Relaxed structures: Pnma PbBi2S4(001) on F-43m CdTe(110)

2 cells of PbBi2S4(001) on 3 of CdTe(110), with [010] along [1-1-2]; the film is strained by −2.1% and −3.8% in the plane and +2.8% along its normal. The learned potential PET-MAD placed the film on the substrate, for up to three pairs of terminations. DFT then relaxed up to 6 Å on each side of the interface, with the rest of the substrate held and the rest of the film rigid, and the same atoms of each slab alone.

The interface (32 Bi, 30 Cd, 16 Pb, 64 S and 30 Te atoms), relaxed in r2SCAN+rVV10:
172
Lattice="4.6152 6.5269 0 -9.2304 6.5269 0 0 0 67.2" pbc="T T F"
Te -4.618 5.041 7.521
Te -0.002 5.041 7.521
Te -4.618 11.568 7.521
Cd -2.311 3.733 8.328
Cd 2.304 3.733 8.328
Cd -2.311 10.26 8.328
Cd -4.616 6.459 9.941
Cd -0.001 6.459 9.941
Cd -4.616 12.986 9.941
Te -6.926 8.105 10.07
Te -2.31 8.105 10.07
Te 2.305 8.106 10.07
Cd -2.308 3.264 12.332
Cd 2.308 3.264 12.332
Te -4.615 4.895 12.332
Te 0 4.895 12.332
Cd -2.308 9.79 12.332
Te -4.615 11.422 12.332
Cd 0 0 14.64
Te -2.308 1.632 14.64
Cd -4.615 6.527 14.64
Cd 0 6.527 14.64
Te -6.923 8.159 14.64
Te -2.308 8.159 14.64
Cd -2.308 3.264 16.947
Cd 2.308 3.264 16.947
Te -4.615 4.895 16.947
Te 0 4.895 16.947
Cd -2.308 9.79 16.947
Te -4.615 11.422 16.947
Cd 0 0 19.255
Te -2.308 1.632 19.255
Cd -4.615 6.527 19.255
Cd 0 6.527 19.255
Te -6.923 8.159 19.255
Te -2.308 8.159 19.255
Cd -2.308 3.264 21.562
Cd 2.308 3.263 21.562
Te -4.615 4.895 21.562
Te 0 4.895 21.562
Cd -2.308 9.79 21.562
Te -4.615 11.422 21.562
Cd 0 0 23.87
Te -2.308 1.632 23.87
Cd -4.615 6.527 23.87
Cd 0 6.527 23.87
Te -6.923 8.159 23.87
Te -2.308 8.159 23.87
Te -0.04 4.728 25.996
Cd -6.794 9.908 26.018
Te -4.663 4.876 26.202
Cd -2.418 3.168 26.264
Cd -2.304 9.677 26.323
Te -4.513 11.499 26.25
Cd 0.165 6.746 27.793
Cd -0.011 0.47 28.223
Cd -4.783 6.887 28.156
Te -6.967 8.546 28.371
Te -2.179 7.945 28.627
Te -2.431 1.808 28.727
S -2.88 10.577 30.752
S -5.073 7.007 30.886
S 2.518 4.273 31.043
S 0.248 0.88 31.117
Pb -0.789 8.893 31.712
Pb -2.963 5.621 32.032
Bi -4.812 9.438 32.203
Bi -7.104 6.083 32.356
S -2.374 2.76 32.627
Bi 0.451 3.251 32.644
S -0.057 6.067 32.59
Bi 2.75 6.48 32.663
S -4.931 4.573 33.848
S -2.635 7.91 33.755
S -6.845 8.449 34.223
S -4.57 11.587 34.213
Bi -2.847 3.108 35.334
S -0.201 3.713 35.362
Bi -0.528 6.394 35.378
S 2.104 6.944 35.418
Bi -4.745 6.892 35.662
Bi -2.43 10.149 35.665
Pb 0.413 0.821 36.292
Pb 2.72 4.084 36.292
S -2.905 5.604 36.993
S -0.598 8.867 36.993
S -6.625 5.786 37.211
S -4.317 9.05 37.211
S -2.006 2.521 38.246
S 0.302 5.784 38.246
S -7.519 8.868 38.456
S -5.211 12.131 38.456
Pb -4.201 4.081 39.157
Pb -1.893 7.345 39.157
Bi -0.124 3.623 39.832
Bi 2.183 6.887 39.832
Bi -7.479 6.39 40.021
Bi -5.171 9.654 40.021
S -4.814 6.951 40.136
S -2.507 10.215 40.136
S -2.246 5.116 41.283
S 0.062 8.38 41.283
S -0.347 1.362 41.636
S 1.96 4.625 41.636
S -7.006 6.053 42.785
S -4.698 9.316 42.785
Bi -4.342 6.616 42.9
Bi -2.034 9.879 42.9
Bi -2.471 2.861 43.092
Bi -0.164 6.125 43.092
Pb 1.607 2.395 43.767
Pb 3.914 5.658 43.767
S -4.309 4.142 44.469
S -2.001 7.405 44.469
S -0.587 3.96 44.675
S 1.721 7.224 44.675
S -5.197 7.217 45.706
S -2.889 10.48 45.706
S 0.313 0.872 45.931
S 2.621 4.136 45.931
Pb -3.01 5.655 46.629
Pb -0.702 8.918 46.629
Bi -7.077 6.112 47.297
Bi -4.77 9.375 47.297
Bi 0.265 3.359 47.49
Bi 2.573 6.623 47.49
S -2.399 2.795 47.603
S -0.091 6.058 47.603
S -4.957 4.626 48.757
S -2.649 7.89 48.757
S -6.865 8.38 49.092
S -4.558 11.644 49.092
S -0.199 3.69 50.256
S 2.109 6.953 50.256
Bi -2.864 3.125 50.366
Bi -0.556 6.389 50.366
Bi -4.745 6.887 50.553
Bi -2.437 10.15 50.553
Pb 0.413 0.821 51.221
Pb 2.72 4.084 51.221
S -2.905 5.604 51.922
S -0.598 8.867 51.922
S -6.625 5.786 52.141
S -4.317 9.05 52.141
S -2.006 2.521 53.176
S 0.302 5.784 53.176
S -7.519 8.868 53.386
S -5.211 12.131 53.386
Pb -4.201 4.081 54.087
Pb -1.893 7.345 54.087
Bi -0.119 3.634 54.705
Bi 2.188 6.898 54.705
Bi -7.41 6.348 55.041
S -4.791 6.943 55.008
Bi -5.103 9.612 55.041
S -2.484 10.206 55.008
S -2.218 5.115 56.209
S 0.089 8.378 56.209
S -0.324 1.332 56.548
S 1.983 4.595 56.548
S -6.964 6.029 57.764
Bi -4.1 6.446 57.782
S -4.657 9.292 57.764
Bi -1.792 9.71 57.782
Bi -2.452 2.832 58.234
Bi -0.144 6.096 58.234
Pb 1.606 2.409 58.335
Pb 3.914 5.672 58.335
S -4.368 4.19 59.383
S -2.061 7.453 59.383
S -0.452 3.865 59.684
S 1.855 7.129 59.684

The strained slab of Pnma PbBi2S4(001) alone (32 Bi, 16 Pb and 64 S atoms), relaxed in r2SCAN+rVV10:
112
Lattice="4.6152 6.5269 0 -9.2304 6.5269 0 0 0 43.2" pbc="T T F"
S -5.086 7.137 7.114
S -2.778 10.401 7.114
S 0.22 0.939 7.417
S 2.527 4.202 7.417
Pb -3.028 5.683 8.454
Pb -0.72 8.947 8.454
Bi -7.092 6.11 8.556
Bi -4.785 9.373 8.556
S -2.369 2.77 9.02
Bi 0.491 3.194 9.017
S -0.061 6.033 9.02
Bi 2.799 6.458 9.017
S -4.964 4.604 10.249
S -2.656 7.868 10.249
S -6.843 8.379 10.591
S -4.535 11.642 10.591
Bi -2.823 3.094 11.783
S -0.193 3.68 11.788
Bi -0.515 6.358 11.783
S 2.115 6.944 11.788
Bi -4.76 6.908 12.088
Bi -2.453 10.171 12.088
Pb 0.402 0.821 12.7
Pb 2.709 4.084 12.7
S -2.916 5.604 13.401
S -0.609 8.867 13.401
S -6.636 5.786 13.62
S -4.328 9.049 13.62
S -2.017 2.52 14.655
S 0.291 5.784 14.655
S -7.53 8.867 14.865
S -5.222 12.131 14.865
Pb -4.212 4.081 15.566
Pb -1.904 7.344 15.566
Bi -0.135 3.623 16.24
Bi 2.172 6.886 16.24
Bi -7.49 6.39 16.43
Bi -5.182 9.653 16.43
S -4.825 6.951 16.544
S -2.518 10.214 16.544
S -2.257 5.116 17.691
S 0.051 8.379 17.691
S -0.358 1.361 18.045
S 1.949 4.625 18.045
S -7.017 6.052 19.193
S -4.709 9.316 19.193
Bi -4.353 6.615 19.308
Bi -2.045 9.879 19.308
Bi -2.482 2.861 19.5
Bi -0.175 6.124 19.5
Pb 1.595 2.394 20.175
Pb 3.903 5.658 20.175
S -4.32 4.141 20.878
S -2.012 7.405 20.878
S -0.598 3.96 21.084
S 1.71 7.223 21.084
S -5.208 7.216 22.114
S -2.9 10.48 22.114
S 0.302 0.872 22.339
S 2.61 4.135 22.339
Pb -3.021 5.654 23.037
Pb -0.713 8.917 23.037
Bi -7.088 6.111 23.705
Bi -4.78 9.375 23.705
Bi 0.254 3.359 23.899
Bi 2.562 6.622 23.899
S -2.41 2.794 24.011
S -0.102 6.058 24.011
S -4.968 4.626 25.165
S -2.66 7.889 25.165
S -6.876 8.38 25.5
S -4.569 11.643 25.5
S -0.21 3.689 26.664
S 2.098 6.952 26.664
Bi -2.875 3.125 26.774
Bi -0.567 6.388 26.774
Bi -4.756 6.886 26.961
Bi -2.448 10.15 26.961
Pb 0.402 0.821 27.63
Pb 2.709 4.084 27.63
S -2.916 5.604 28.331
S -0.609 8.867 28.331
S -6.636 5.786 28.549
S -4.328 9.049 28.549
S -2.017 2.52 29.584
S 0.291 5.784 29.584
S -7.53 8.867 29.794
S -5.222 12.131 29.794
Pb -4.212 4.081 30.495
Pb -1.904 7.344 30.495
Bi -0.13 3.634 31.113
Bi 2.177 6.897 31.113
Bi -7.421 6.348 31.449
S -4.802 6.942 31.416
Bi -5.114 9.611 31.449
S -2.494 10.206 31.416
S -2.229 5.114 32.618
S 0.078 8.378 32.618
S -0.335 1.331 32.957
S 1.972 4.595 32.957
S -6.975 6.028 34.172
Bi -4.111 6.446 34.191
S -4.668 9.292 34.172
Bi -1.803 9.709 34.191
Bi -2.463 2.832 34.643
Bi -0.155 6.095 34.643
Pb 1.595 2.409 34.744
Pb 3.903 5.672 34.744
S -4.379 4.189 35.791
S -2.072 7.453 35.791
S -0.464 3.865 36.092
S 1.844 7.128 36.092
